Relaxed structures from a DFT study of an adlayer of CH3O on Al/Ni-terminated NiAl(110)

They can include metastable forms and reference structures, such as a clean host or a free molecule. Learned potentials proposed many of the starting structures, and made any amorphous part.

A slab (Al32CH3Ni32O), relaxed in rev-vdW-DF2 with the first 32 atoms held:
69
Lattice="9.9787 0 0 -3.3262 9.408 0 0 0 25" pbc="T T F"
Ni 0 0 6
Al 2.495 0 6
Ni 4.989 0 6
Al 7.484 0 6
Al -0.832 2.352 6
Ni 1.663 2.352 6
Al 4.158 2.352 6
Ni 6.652 2.352 6
Ni -1.663 4.704 6
Al 0.832 4.704 6
Ni 3.326 4.704 6
Al 5.821 4.704 6
Al -2.495 7.056 6
Ni 0 7.056 6
Al 2.495 7.056 6
Ni 4.989 7.056 6
Al 0.832 1.176 8.037
Ni 3.326 1.176 8.037
Al 5.821 1.176 8.037
Ni 8.316 1.176 8.037
Ni 0 3.528 8.037
Al 2.495 3.528 8.037
Ni 4.989 3.528 8.037
Al 7.484 3.528 8.037
Al -0.832 5.88 8.037
Ni 1.663 5.88 8.037
Al 4.158 5.88 8.037
Ni 6.653 5.88 8.037
Ni -1.663 8.232 8.037
Al 0.832 8.232 8.037
Ni 3.326 8.232 8.037
Al 5.821 8.232 8.037
Ni 0.003 0.004 10.019
Al -0.83 2.358 10.045
Ni 1.65 2.361 10.019
Al 4.161 2.357 10.042
Ni 6.662 2.355 10.034
Ni -1.664 4.705 10.037
Al 0.827 4.7 10.045
Ni 3.324 4.7 10.019
Ni 0 7.046 10.034
Al -0.835 9.403 10.042
Ni 4.986 0.002 10.097
Al 7.48 0.003 10.063
Al 5.821 4.706 10.057
Al 2.49 7.059 10.063
Ni 4.983 7.061 10.054
Al 7.482 7.055 10.057
Ni 3.276 1.212 11.915
Ni 8.335 1.202 11.963
Ni -0.001 3.529 11.979
Ni 4.994 3.518 11.982
Ni 1.645 5.852 11.963
Ni 6.669 5.869 11.988
Ni -1.652 8.231 11.982
Ni 3.433 8.157 11.979
Al 0.829 1.175 12.162
Al 5.816 1.194 12.191
Al 2.495 3.53 12.162
Al 7.486 3.521 12.181
Al 4.169 5.839 12.156
Al -0.824 5.881 12.181
Al 0.813 8.231 12.191
Al 5.864 8.235 12.156
O 2.073 9.118 13.393
C 2.267 8.978 14.823
H 2.223 7.911 15.082
H 3.254 9.384 15.085
H 4.801 0.124 15.347

A slab (Al32CH3Ni32O), relaxed in rev-vdW-DF2 with the first 32 atoms held:
69
Lattice="9.9787 0 0 -3.3262 9.408 0 0 0 25" pbc="T T F"
Ni 0 0 6
Al 2.495 0 6
Ni 4.989 0 6
Al 7.484 0 6
Al -0.832 2.352 6
Ni 1.663 2.352 6
Al 4.158 2.352 6
Ni 6.652 2.352 6
Ni -1.663 4.704 6
Al 0.832 4.704 6
Ni 3.326 4.704 6
Al 5.821 4.704 6
Al -2.495 7.056 6
Ni 0 7.056 6
Al 2.495 7.056 6
Ni 4.989 7.056 6
Al 0.832 1.176 8.037
Ni 3.326 1.176 8.037
Al 5.821 1.176 8.037
Ni 8.316 1.176 8.037
Ni 0 3.528 8.037
Al 2.495 3.528 8.037
Ni 4.989 3.528 8.037
Al 7.484 3.528 8.037
Al -0.832 5.88 8.037
Ni 1.663 5.88 8.037
Al 4.158 5.88 8.037
Ni 6.653 5.88 8.037
Ni -1.663 8.232 8.037
Al 0.832 8.232 8.037
Ni 3.326 8.232 8.037
Al 5.821 8.232 8.037
Al 4.155 2.347 10.042
Ni 1.666 2.356 10.019
Ni -1.654 4.707 10.034
Al 0.833 4.71 10.045
Ni 3.313 4.713 10.019
Al 5.824 4.709 10.042
Ni -0.001 7.057 10.037
Al 2.49 7.052 10.045
Ni 4.987 7.052 10.019
Ni 1.663 9.399 10.034
Al 2.493 -0.001 10.057
Al 7.479 0.003 10.063
Ni 9.972 0.005 10.054
Ni 6.649 2.354 10.097
Al 9.143 2.355 10.063
Al -2.495 7.058 10.057
Ni 4.938 3.564 11.916
Ni 8.42 1.102 11.979
Ni 3.337 1.175 11.982
Ni 0.019 3.554 11.963
Ni 1.662 5.881 11.979
Ni 6.657 5.87 11.982
Ni -1.647 8.221 11.988
Ni 3.308 8.205 11.964
Al 0.874 1.179 12.156
Al 5.802 1.175 12.192
Al 2.492 3.528 12.161
Al 7.479 3.547 12.192
Al -0.83 5.873 12.181
Al 4.157 5.883 12.161
Al 0.839 8.233 12.181
Al 5.832 8.191 12.156
O 7.061 2.064 13.394
C 7.256 1.927 14.825
H 7.19 0.863 15.089
H 8.251 2.315 15.084
H 6.476 2.499 15.348

A slab (Al32CH3Ni32O), relaxed in rev-vdW-DF2 with the first 32 atoms held:
69
Lattice="9.9787 0 0 -3.3262 9.408 0 0 0 25" pbc="T T F"
Ni 0 0 6
Al 2.495 0 6
Ni 4.989 0 6
Al 7.484 0 6
Al -0.832 2.352 6
Ni 1.663 2.352 6
Al 4.158 2.352 6
Ni 6.652 2.352 6
Ni -1.663 4.704 6
Al 0.832 4.704 6
Ni 3.326 4.704 6
Al 5.821 4.704 6
Al -2.495 7.056 6
Ni 0 7.056 6
Al 2.495 7.056 6
Ni 4.989 7.056 6
Al 0.832 1.176 8.037
Ni 3.326 1.176 8.037
Al 5.821 1.176 8.037
Ni 8.316 1.176 8.037
Ni 0 3.528 8.037
Al 2.495 3.528 8.037
Ni 4.989 3.528 8.037
Al 7.484 3.528 8.037
Al -0.832 5.88 8.037
Ni 1.663 5.88 8.037
Al 4.158 5.88 8.037
Ni 6.653 5.88 8.037
Ni -1.663 8.232 8.037
Al 0.832 8.232 8.037
Ni 3.326 8.232 8.037
Al 5.821 8.232 8.037
Ni 0.005 0.003 10.031
Ni 1.683 2.34 10.037
Al -0.819 2.357 10.039
Ni -1.649 4.707 10.015
Al 0.839 4.698 10.046
Ni 3.345 4.689 10.037
Ni 0.002 7.042 10.015
Al 2.495 7.042 10.039
Ni 4.988 7.05 10.031
Al 4.178 9.394 10.05
Ni 5.004 0.012 10.083
Al 4.171 2.343 10.076
Ni 6.645 2.334 10.083
Al 5.835 4.705 10.065
Al -2.494 7.055 10.052
Al -0.828 9.395 10.065
Ni 3.255 1.129 12.002
Ni 8.375 1.188 11.964
Ni 0.012 3.521 11.976
Ni 5.01 3.611 12.002
Ni 1.674 5.871 11.976
Ni 6.688 5.899 11.991
Ni -1.669 8.193 11.991
Ni 3.335 8.172 11.964
Al 7.531 3.55 12.127
Al 2.462 3.551 12.099
Al 0.827 8.18 12.127
Al 5.968 1.072 12.168
Al 0.844 1.16 12.174
Al -0.814 5.867 12.163
Al 4.177 5.873 12.174
Al 5.825 8.229 12.17
O 4.85 1.86 13.356
C 4.831 1.868 14.791
H 3.975 2.47 15.129
H 4.726 0.839 15.168
H 5.764 2.31 15.173

A slab (Al32CH3Ni32O), relaxed in rev-vdW-DF2 with the first 32 atoms held:
69
Lattice="9.9787 0 0 -3.3262 9.408 0 0 0 25" pbc="T T F"
Ni 0 0 6
Al 2.495 0 6
Ni 4.989 0 6
Al 7.484 0 6
Al -0.832 2.352 6
Ni 1.663 2.352 6
Al 4.158 2.352 6
Ni 6.652 2.352 6
Ni -1.663 4.704 6
Al 0.832 4.704 6
Ni 3.326 4.704 6
Al 5.821 4.704 6
Al -2.495 7.056 6
Ni 0 7.056 6
Al 2.495 7.056 6
Ni 4.989 7.056 6
Al 0.832 1.176 8.037
Ni 3.326 1.176 8.037
Al 5.821 1.176 8.037
Ni 8.316 1.176 8.037
Ni 0 3.528 8.037
Al 2.495 3.528 8.037
Ni 4.989 3.528 8.037
Al 7.484 3.528 8.037
Al -0.832 5.88 8.037
Ni 1.663 5.88 8.037
Al 4.158 5.88 8.037
Ni 6.653 5.88 8.037
Ni -1.663 8.232 8.037
Al 0.832 8.232 8.037
Ni 3.326 8.232 8.037
Al 5.821 8.232 8.037
Al 2.487 0.005 10.046
Ni 9.96 0.015 10.037
Al 4.145 2.347 10.039
Ni 1.643 2.365 10.037
Ni 3.321 4.701 10.031
Al 5.801 4.718 10.05
Al -2.495 7.07 10.039
Ni -0.002 7.07 10.015
Ni 4.99 7.062 10.031
Ni 1.649 9.405 10.015
Ni 6.66 2.37 10.083
Al 9.134 2.361 10.076
Al 0.828 4.717 10.065
Ni 8.301 4.691 10.083
Al 2.494 7.057 10.052
Al 4.144 9.407 10.065
Ni 8.294 1.092 12.002
Ni 3.314 1.184 11.976
Ni 4.93 3.516 11.964
Ni 0.072 3.575 12.002
Ni 1.67 5.92 11.991
Ni 6.644 5.94 11.964
Ni -1.674 8.241 11.976
Ni 3.291 8.213 11.991
Al 0.864 1.153 12.099
Al 5.774 1.154 12.127
Al -0.826 5.932 12.126
Al 2.482 3.544 12.174
Al 7.338 3.631 12.168
Al 4.153 5.883 12.17
Al 0.814 8.245 12.163
Al 5.802 8.238 12.174
O 8.457 2.843 13.355
C 8.477 2.832 14.79
H -0.647 2.227 15.125
H 7.543 2.391 15.172
H 8.585 3.86 15.169

A slab (Al32CH3Ni32O), relaxed in rev-vdW-DF2 with the first 32 atoms held:
69
Lattice="9.9787 0 0 -3.3262 9.408 0 0 0 25" pbc="T T F"
Ni 0 0 6
Al 2.495 0 6
Ni 4.989 0 6
Al 7.484 0 6
Al -0.832 2.352 6
Ni 1.663 2.352 6
Al 4.158 2.352 6
Ni 6.652 2.352 6
Ni -1.663 4.704 6
Al 0.832 4.704 6
Ni 3.326 4.704 6
Al 5.821 4.704 6
Al -2.495 7.056 6
Ni 0 7.056 6
Al 2.495 7.056 6
Ni 4.989 7.056 6
Al 0.832 1.176 8.037
Ni 3.326 1.176 8.037
Al 5.821 1.176 8.037
Ni 8.316 1.176 8.037
Ni 0 3.528 8.037
Al 2.495 3.528 8.037
Ni 4.989 3.528 8.037
Al 7.484 3.528 8.037
Al -0.832 5.88 8.037
Ni 1.663 5.88 8.037
Al 4.158 5.88 8.037
Ni 6.653 5.88 8.037
Ni -1.663 8.232 8.037
Al 0.832 8.232 8.037
Ni 3.326 8.232 8.037
Al 5.821 8.232 8.037
Ni 4.987 0.001 10.037
Ni 6.652 2.343 10.034
Ni 3.328 4.708 10.019
Al 5.817 4.7 10.042
Al -2.492 7.061 10.042
Ni 0.008 7.06 10.034
Al 2.496 7.062 10.045
Ni 4.975 7.066 10.019
Al 4.152 9.405 10.045
Ni 6.649 9.405 10.019
Al 2.494 0.003 10.057
Ni 1.656 2.357 10.053
Al 4.155 2.351 10.057
Al 9.142 2.356 10.063
Al 0.826 4.708 10.063
Ni 8.311 4.707 10.097
Ni 6.599 5.918 11.915
Ni 3.341 1.166 11.988
Ni 8.296 1.15 11.964
Ni 0.103 3.455 11.98
Ni 4.998 3.528 11.982
Ni 1.681 5.907 11.964
Ni -1.66 8.223 11.982
Ni 3.324 8.233 11.979
Al 0.841 1.136 12.156
Al 5.827 1.178 12.181
Al 2.535 3.532 12.156
Al 7.463 3.527 12.191
Al -0.838 5.899 12.191
Al 4.154 5.88 12.161
Al 0.832 8.226 12.181
Al 5.819 8.235 12.161
O -1.262 4.418 13.394
C -1.076 4.285 14.826
H -1.123 3.22 15.09
H -0.091 4.691 15.093
H 8.108 4.842 15.343

A slab (Al32C3H9Ni32O3), relaxed in rev-vdW-DF2 with the first 32 atoms held:
79
Lattice="9.9787 0 0 -3.3262 9.408 0 0 0 25" pbc="T T F"
Ni 0 0 6
Al 2.495 0 6
Ni 4.989 0 6
Al 7.484 0 6
Al -0.832 2.352 6
Ni 1.663 2.352 6
Al 4.158 2.352 6
Ni 6.652 2.352 6
Ni -1.663 4.704 6
Al 0.832 4.704 6
Ni 3.326 4.704 6
Al 5.821 4.704 6
Al -2.495 7.056 6
Ni 0 7.056 6
Al 2.495 7.056 6
Ni 4.989 7.056 6
Al 0.832 1.176 8.037
Ni 3.326 1.176 8.037
Al 5.821 1.176 8.037
Ni 8.316 1.176 8.037
Ni 0 3.528 8.037
Al 2.495 3.528 8.037
Ni 4.989 3.528 8.037
Al 7.484 3.528 8.037
Al -0.832 5.88 8.037
Ni 1.663 5.88 8.037
Al 4.158 5.88 8.037
Ni 6.653 5.88 8.037
Ni -1.663 8.232 8.037
Al 0.832 8.232 8.037
Ni 3.326 8.232 8.037
Al 5.821 8.232 8.037
Al 2.489 0.001 10.032
Ni 9.966 0.017 10.035
Ni 1.669 2.356 10.002
Al 4.156 2.352 10.008
Al 9.137 2.361 10.03
Al 0.829 4.712 10.017
Ni 3.31 4.703 10.004
Al 5.821 4.704 10.037
Ni -0.004 7.058 10.028
Ni 4.992 0.008 10.125
Al 7.467 0.006 10.068
Ni 6.646 2.346 10.146
Ni -1.662 4.707 10.134
Al -2.496 7.061 10.052
Al 2.484 7.059 10.052
Ni 4.971 7.065 10.055
Ni 3.3 1.229 11.911
Ni 0.06 3.517 11.891
Ni 4.931 3.522 11.91
Ni 6.564 5.929 11.944
Ni 8.427 1.15 11.951
Ni 1.63 5.853 11.958
Ni 3.402 8.136 11.976
Ni -1.638 8.241 11.971
Al 5.86 8.239 12.145
Al 0.874 1.179 12.155
Al 2.489 3.534 12.176
Al 4.128 5.829 12.154
Al -0.81 5.885 12.243
Al 0.797 8.226 12.177
Al 5.762 1.213 12.329
Al 7.474 3.554 12.271
O 2.082 9.043 13.432
O 7.15 2.042 13.459
O 7.99 4.955 13.509
C 7.609 1.89 14.822
C 2.096 8.71 14.841
C 7.646 5.299 14.867
H 7.86 0.837 15.004
H 8.517 2.494 14.956
H 7.61 6.395 14.957
H 1.638 7.718 14.97
H 6.655 4.886 15.107
H 3.132 8.67 15.2
H 4.848 0.058 15.398
H 6.82 2.223 15.513
H -1.573 4.894 15.553

A slab (Al32C3H9Ni32O3), relaxed in rev-vdW-DF2 with the first 32 atoms held:
79
Lattice="9.9787 0 0 -3.3262 9.408 0 0 0 25" pbc="T T F"
Ni 0 0 6
Al 2.495 0 6
Ni 4.989 0 6
Al 7.484 0 6
Al -0.832 2.352 6
Ni 1.663 2.352 6
Al 4.158 2.352 6
Ni 6.652 2.352 6
Ni -1.663 4.704 6
Al 0.832 4.704 6
Ni 3.326 4.704 6
Al 5.821 4.704 6
Al -2.495 7.056 6
Ni 0 7.056 6
Al 2.495 7.056 6
Ni 4.989 7.056 6
Al 0.832 1.176 8.037
Ni 3.326 1.176 8.037
Al 5.821 1.176 8.037
Ni 8.316 1.176 8.037
Ni 0 3.528 8.037
Al 2.495 3.528 8.037
Ni 4.989 3.528 8.037
Al 7.484 3.528 8.037
Al -0.832 5.88 8.037
Ni 1.663 5.88 8.037
Al 4.158 5.88 8.037
Ni 6.653 5.88 8.037
Ni -1.663 8.232 8.037
Al 0.832 8.232 8.037
Ni 3.326 8.232 8.037
Al 5.821 8.232 8.037
Al 2.497 -0.001 10.042
Ni 4.99 0 10.037
Al 7.474 0.017 10.047
Ni 9.963 0.013 10.028
Ni 1.681 2.339 9.999
Al 4.159 2.35 10.042
Al 9.139 2.357 10.031
Al 0.824 4.71 10.031
Ni 3.308 4.714 10.028
Al 5.818 4.71 10.022
Al 2.475 7.06 10.047
Ni 4.961 7.076 9.992
Al 7.477 7.057 10.022
Ni 6.652 2.367 10.131
Ni -0.014 7.051 10.131
Ni -1.658 4.7 10.181
Ni 8.409 1.143 11.95
Ni 0.062 3.484 11.892
Ni 4.969 3.579 11.913
Ni 1.726 5.803 11.95
Ni 6.565 5.942 11.903
Ni -1.717 8.235 11.913
Ni 3.306 8.246 11.945
Ni 3.339 1.167 11.981
Al 0.872 1.166 12.155
Al 5.796 1.176 12.226
Al 2.518 3.493 12.155
Al 4.154 5.901 12.156
Al 5.8 8.228 12.156
Al 0.823 8.255 12.226
Al 7.478 3.569 12.362
Al -0.872 5.872 12.363
O 7.039 2.04 13.472
O 0.423 6.795 13.472
O 8.236 4.76 13.68
C 7.318 1.733 14.856
C 0.807 6.634 14.855
H 7.323 0.64 14.98
H 6.638 4.797 15.028
C 7.675 5.157 14.951
H 7.668 6.255 15.027
H 1.84 6.992 14.978
H 8.306 2.136 15.119
H 0.757 5.567 15.118
H 6.538 2.181 15.491
H 0.126 7.219 15.492
H 8.281 4.729 15.765

A slab (Al32C3H9Ni32O3), relaxed in rev-vdW-DF2 with the first 32 atoms held:
79
Lattice="9.9787 0 0 -3.3262 9.408 0 0 0 25" pbc="T T F"
Ni 0 0 6
Al 2.495 0 6
Ni 4.989 0 6
Al 7.484 0 6
Al -0.832 2.352 6
Ni 1.663 2.352 6
Al 4.158 2.352 6
Ni 6.652 2.352 6
Ni -1.663 4.704 6
Al 0.832 4.704 6
Ni 3.326 4.704 6
Al 5.821 4.704 6
Al -2.495 7.056 6
Ni 0 7.056 6
Al 2.495 7.056 6
Ni 4.989 7.056 6
Al 0.832 1.176 8.037
Ni 3.326 1.176 8.037
Al 5.821 1.176 8.037
Ni 8.316 1.176 8.037
Ni 0 3.528 8.037
Al 2.495 3.528 8.037
Ni 4.989 3.528 8.037
Al 7.484 3.528 8.037
Al -0.832 5.88 8.037
Ni 1.663 5.88 8.037
Al 4.158 5.88 8.037
Ni 6.653 5.88 8.037
Ni -1.663 8.232 8.037
Al 0.832 8.232 8.037
Ni 3.326 8.232 8.037
Al 5.821 8.232 8.037
Al 7.476 0.005 10.03
Ni 1.646 2.362 10.028
Al 4.155 2.358 10.022
Al 9.14 2.357 10.031
Al 0.812 4.708 10.047
Ni 3.298 4.724 9.992
Al 5.814 4.705 10.022
Al -2.493 7.055 10.042
Ni 0 7.056 10.037
Al 2.485 7.073 10.047
Ni 4.974 7.069 10.028
Ni -3.308 9.395 9.999
Al -0.83 9.406 10.042
Ni 4.989 0.015 10.132
Ni 8.301 4.699 10.132
Ni 6.658 2.349 10.181
Ni 8.379 1.131 11.891
Ni 3.306 1.225 11.914
Ni 0.062 3.451 11.948
Ni 4.902 3.59 11.902
Ni 1.643 5.894 11.945
Ni 6.599 5.883 11.914
Ni 3.419 8.199 11.948
Ni -1.65 8.223 11.982
Al 0.855 1.141 12.155
Al 2.491 3.549 12.156
Al -0.84 5.903 12.227
Al 4.137 5.877 12.156
Al 0.807 8.232 12.227
Al 5.862 8.222 12.155
Al 5.816 1.217 12.362
Al 7.444 3.519 12.362
O -1.241 4.442 13.475
O 2.051 9.097 13.474
O 6.576 2.406 13.68
C -0.849 4.277 14.855
C 2.34 8.783 14.854
H 4.979 2.441 15.028
C 6.016 2.801 14.952
H 6.008 3.899 15.028
H 0.179 4.649 14.975
H 2.336 7.689 14.975
H -0.884 3.208 15.111
H 3.335 9.174 15.109
H -1.535 4.849 15.499
H 1.572 9.236 15.499
H 6.623 2.373 15.765

A slab (Al32C4H12Ni32O4), relaxed in rev-vdW-DF2 with the first 32 atoms held:
84
Lattice="9.9787 0 0 -3.3262 9.408 0 0 0 25" pbc="T T F"
Ni 0 0 6
Al 2.495 0 6
Ni 4.989 0 6
Al 7.484 0 6
Al -0.832 2.352 6
Ni 1.663 2.352 6
Al 4.158 2.352 6
Ni 6.652 2.352 6
Ni -1.663 4.704 6
Al 0.832 4.704 6
Ni 3.326 4.704 6
Al 5.821 4.704 6
Al -2.495 7.056 6
Ni 0 7.056 6
Al 2.495 7.056 6
Ni 4.989 7.056 6
Al 0.832 1.176 8.037
Ni 3.326 1.176 8.037
Al 5.821 1.176 8.037
Ni 8.316 1.176 8.037
Ni 0 3.528 8.037
Al 2.495 3.528 8.037
Ni 4.989 3.528 8.037
Al 7.484 3.528 8.037
Al -0.832 5.88 8.037
Ni 1.663 5.88 8.037
Al 4.158 5.88 8.037
Ni 6.653 5.88 8.037
Ni -1.663 8.232 8.037
Al 0.832 8.232 8.037
Ni 3.326 8.232 8.037
Al 5.821 8.232 8.037
Al 7.473 0.014 10.03
Ni 9.963 0.011 10.013
Ni 1.657 2.356 9.984
Al 4.158 2.355 10.023
Al 9.13 2.357 10.03
Al 0.821 4.718 10.03
Ni 3.311 4.715 10.014
Al 5.818 4.703 10.023
Al -2.494 7.059 10.023
Al 2.478 7.062 10.03
Ni 4.983 7.061 9.984
Al -0.834 9.407 10.023
Ni 4.989 0 10.175
Ni 6.644 2.358 10.152
Ni -1.663 4.704 10.176
Ni -0.009 7.062 10.152
Ni 8.376 1.133 11.937
Ni 3.243 1.235 11.897
Ni 0.042 3.498 11.885
Ni 4.957 3.551 11.911
Ni 1.724 5.837 11.938
Ni 6.569 5.939 11.897
Ni 3.369 8.203 11.885
Ni -1.695 8.255 11.91
Al 0.832 1.176 12.154
Al 2.495 3.527 12.154
Al 4.158 5.88 12.154
Al 5.821 8.232 12.155
Al 5.779 1.176 12.371
Al 7.47 3.567 12.371
Al -0.874 5.88 12.371
Al 0.817 8.272 12.37
O 7.047 2.073 13.536
O 0.4 6.773 13.532
O 4.875 0.08 13.682
O 8.204 4.783 13.683
C 7.492 1.758 14.872
C 0.842 6.461 14.87
H 3.281 0.114 15.032
C 4.319 0.474 14.954
H 7.485 0.666 15.003
H 4.31 1.572 15.031
H 8.517 2.132 15.005
H 6.61 4.815 15.033
C 7.647 5.176 14.954
H 0.837 5.369 15.002
H 7.637 6.275 15.031
H 1.867 6.837 15.004
H 6.818 2.232 15.603
H 0.165 6.935 15.598
H 4.927 0.046 15.766
H 8.256 4.749 15.767

A slab (Al32C4H12Ni32O4), relaxed in rev-vdW-DF2 with the first 32 atoms held:
84
Lattice="9.9787 0 0 -3.3262 9.408 0 0 0 25" pbc="T T F"
Ni 0 0 6
Al 2.495 0 6
Ni 4.989 0 6
Al 7.484 0 6
Al -0.832 2.352 6
Ni 1.663 2.352 6
Al 4.158 2.352 6
Ni 6.652 2.352 6
Ni -1.663 4.704 6
Al 0.832 4.704 6
Ni 3.326 4.704 6
Al 5.821 4.704 6
Al -2.495 7.056 6
Ni 0 7.056 6
Al 2.495 7.056 6
Ni 4.989 7.056 6
Al 0.832 1.176 8.037
Ni 3.326 1.176 8.037
Al 5.821 1.176 8.037
Ni 8.316 1.176 8.037
Ni 0 3.528 8.037
Al 2.495 3.528 8.037
Ni 4.989 3.528 8.037
Al 7.484 3.528 8.037
Al -0.832 5.88 8.037
Ni 1.663 5.88 8.037
Al 4.158 5.88 8.037
Ni 6.653 5.88 8.037
Ni -1.663 8.232 8.037
Al 0.832 8.232 8.037
Ni 3.326 8.232 8.037
Al 5.821 8.232 8.037
Ni 0.001 -0.001 9.991
Al 7.476 0.004 10.026
Al 4.165 2.348 10.026
Ni 1.662 2.353 9.991
Al 9.141 2.358 10.026
Al 0.824 4.708 10.026
Ni 3.327 4.703 9.991
Al 5.827 4.698 10.026
Al -2.487 7.052 10.026
Al 2.489 7.062 10.026
Ni 4.988 7.057 9.992
Al -0.826 9.402 10.026
Ni 4.987 0.002 10.171
Ni 6.655 2.35 10.171
Ni 8.313 4.706 10.171
Ni 0.003 7.054 10.171
Ni 8.353 1.15 11.898
Ni 3.289 1.203 11.898
Ni 0.07 3.478 11.911
Ni 4.919 3.578 11.911
Ni 1.701 5.853 11.898
Ni 6.615 5.907 11.898
Ni 3.397 8.182 11.912
Ni -1.734 8.282 11.911
Al 0.832 1.176 12.154
Al 2.495 3.528 12.155
Al 4.158 5.88 12.154
Al 5.821 8.232 12.154
Al 5.821 1.176 12.392
Al 7.483 3.528 12.393
Al -0.831 5.88 12.393
Al 0.831 8.232 12.393
O 6.425 2.512 13.645
O -1.435 4.542 13.645
O -0.228 7.216 13.645
O 1.893 9.245 13.644
C 5.898 2.883 14.934
C -0.911 4.169 14.934
C -0.754 7.587 14.935
C 2.417 8.873 14.934
H 4.864 2.518 15.025
H -0.908 3.073 15.024
H 5.894 3.98 15.025
H 0.123 4.534 15.027
H -1.788 7.223 15.025
H 2.418 7.777 15.025
H -0.755 8.683 15.027
H 3.451 9.236 15.026
H 6.524 2.442 15.726
H -1.537 4.61 15.725
H -0.128 7.143 15.726
H 1.791 9.316 15.724

A slab (Al32C4H12Ni32O4), relaxed in rev-vdW-DF2 with the first 32 atoms held:
84
Lattice="9.9787 0 0 -3.3262 9.408 0 0 0 25" pbc="T T F"
Ni 0 0 6
Al 2.495 0 6
Ni 4.989 0 6
Al 7.484 0 6
Al -0.832 2.352 6
Ni 1.663 2.352 6
Al 4.158 2.352 6
Ni 6.652 2.352 6
Ni -1.663 4.704 6
Al 0.832 4.704 6
Ni 3.326 4.704 6
Al 5.821 4.704 6
Al -2.495 7.056 6
Ni 0 7.056 6
Al 2.495 7.056 6
Ni 4.989 7.056 6
Al 0.832 1.176 8.037
Ni 3.326 1.176 8.037
Al 5.821 1.176 8.037
Ni 8.316 1.176 8.037
Ni 0 3.528 8.037
Al 2.495 3.528 8.037
Ni 4.989 3.528 8.037
Al 7.484 3.528 8.037
Al -0.832 5.88 8.037
Ni 1.663 5.88 8.037
Al 4.158 5.88 8.037
Ni 6.653 5.88 8.037
Ni -1.663 8.232 8.037
Al 0.832 8.232 8.037
Ni 3.326 8.232 8.037
Al 5.821 8.232 8.037
Al 2.478 0.005 10.03
Ni 4.983 0.004 9.984
Al 7.484 0.003 10.023
Al 4.147 2.366 10.03
Ni 6.637 2.363 10.014
Al 9.145 2.351 10.023
Al 0.832 4.707 10.023
Al 5.804 4.71 10.03
Ni 8.309 4.708 9.984
Ni -0.015 7.067 10.013
Al 2.492 7.055 10.023
Al 7.473 7.07 10.03
Ni 9.97 0.006 10.153
Ni 1.663 2.352 10.176
Ni 3.318 4.71 10.152
Ni 4.989 7.056 10.176
Ni 3.368 1.146 11.885
Ni 8.283 1.199 11.911
Ni 5.05 3.485 11.937
Ni -0.083 3.587 11.898
Ni 1.631 5.903 11.911
Ni 6.694 5.851 11.885
Ni -1.603 8.189 11.937
Ni 3.243 8.291 11.897
Al 5.821 1.175 12.154
Al 7.485 3.528 12.154
Al -0.831 5.88 12.155
Al 0.832 8.232 12.154
Al 0.818 1.215 12.371
Al 2.453 3.528 12.37
Al 4.144 5.919 12.371
Al 5.779 8.232 12.371
O 3.724 4.423 13.535
O -2.932 9.129 13.536
O 1.55 2.433 13.682
O 4.874 7.137 13.683
C 4.168 4.109 14.871
C -2.488 8.815 14.873
H -0.043 2.466 15.033
C 0.995 2.825 14.955
H 4.159 3.017 15.003
H 0.988 3.924 15.033
H 5.195 4.481 15.003
H 3.279 7.172 15.03
C 4.317 7.531 14.954
H -2.496 7.723 15.004
H 4.309 8.63 15.03
H -1.462 9.188 15.005
H 3.496 4.585 15.602
H -3.162 9.29 15.604
H 1.603 2.395 15.766
H 4.923 7.103 15.767

A slab (Al32C5H15Ni32O5), relaxed in rev-vdW-DF2 with the first 32 atoms held:
89
Lattice="9.9787 0 0 -3.3262 9.408 0 0 0 25" pbc="T T F"
Ni 0 0 6
Al 2.495 0 6
Ni 4.989 0 6
Al 7.484 0 6
Al -0.832 2.352 6
Ni 1.663 2.352 6
Al 4.158 2.352 6
Ni 6.652 2.352 6
Ni -1.663 4.704 6
Al 0.832 4.704 6
Ni 3.326 4.704 6
Al 5.821 4.704 6
Al -2.495 7.056 6
Ni 0 7.056 6
Al 2.495 7.056 6
Ni 4.989 7.056 6
Al 0.832 1.176 8.037
Ni 3.326 1.176 8.037
Al 5.821 1.176 8.037
Ni 8.316 1.176 8.037
Ni 0 3.528 8.037
Al 2.495 3.528 8.037
Ni 4.989 3.528 8.037
Al 7.484 3.528 8.037
Al -0.832 5.88 8.037
Ni 1.663 5.88 8.037
Al 4.158 5.88 8.037
Ni 6.653 5.88 8.037
Ni -1.663 8.232 8.037
Al 0.832 8.232 8.037
Ni 3.326 8.232 8.037
Al 5.821 8.232 8.037
Al 7.471 0.002 10.026
Al -0.831 2.372 10.044
Al 4.172 2.35 10.027
Al 0.845 4.705 10.004
Ni 3.345 4.7 9.984
Al 5.837 4.713 10.007
Al 2.479 7.047 10.007
Ni 4.967 7.056 9.979
Al 7.471 7.052 9.995
Al -0.829 9.391 10.046
Ni -0.01 0.043 10.071
Ni 1.678 2.312 10.076
Ni 6.658 2.367 10.132
Ni 1.659 9.393 10.133
Ni -1.643 4.712 10.179
Ni -0.014 7.047 10.177
Ni 8.389 1.123 11.912
Ni 3.256 1.238 11.916
Ni 0.1 3.542 11.888
Ni 5.001 3.59 11.885
Ni 1.727 5.823 11.891
Ni 6.593 5.94 11.887
Ni -1.759 8.2 11.873
Ni 3.312 8.171 11.886
Al 5.767 8.201 12.118
Al 2.542 3.559 12.15
Al 4.16 5.88 12.173
Al 5.831 1.179 12.251
Al 7.481 3.584 12.351
Al -0.818 5.885 12.442
Al 0.838 8.193 12.361
Al 0.834 1.171 12.495
O 4.551 0.371 13.457
O 7.106 2.024 13.46
O 8.241 4.734 13.693
O 0.07 7.061 13.708
O 0.849 1.13 14.276
C 4.218 0.742 14.819
C 7.493 1.726 14.824
H 4.356 1.828 14.929
H 6.278 8.942 14.886
H 3.167 0.5 15.009
H 7.426 0.639 14.977
H 8.532 2.049 14.976
H 6.619 4.756 15.011
C 7.664 5.101 14.965
C 0.662 6.699 14.976
H 1.706 7.049 15.012
H 0.66 5.604 15.088
H 7.671 6.197 15.072
C 0.561 0.072 15.152
H -1.962 8.714 15.159
H 4.879 0.199 15.511
H 6.814 2.248 15.515
H 8.249 4.642 15.776
H 0.084 7.161 15.792
H 0.449 0.459 16.182
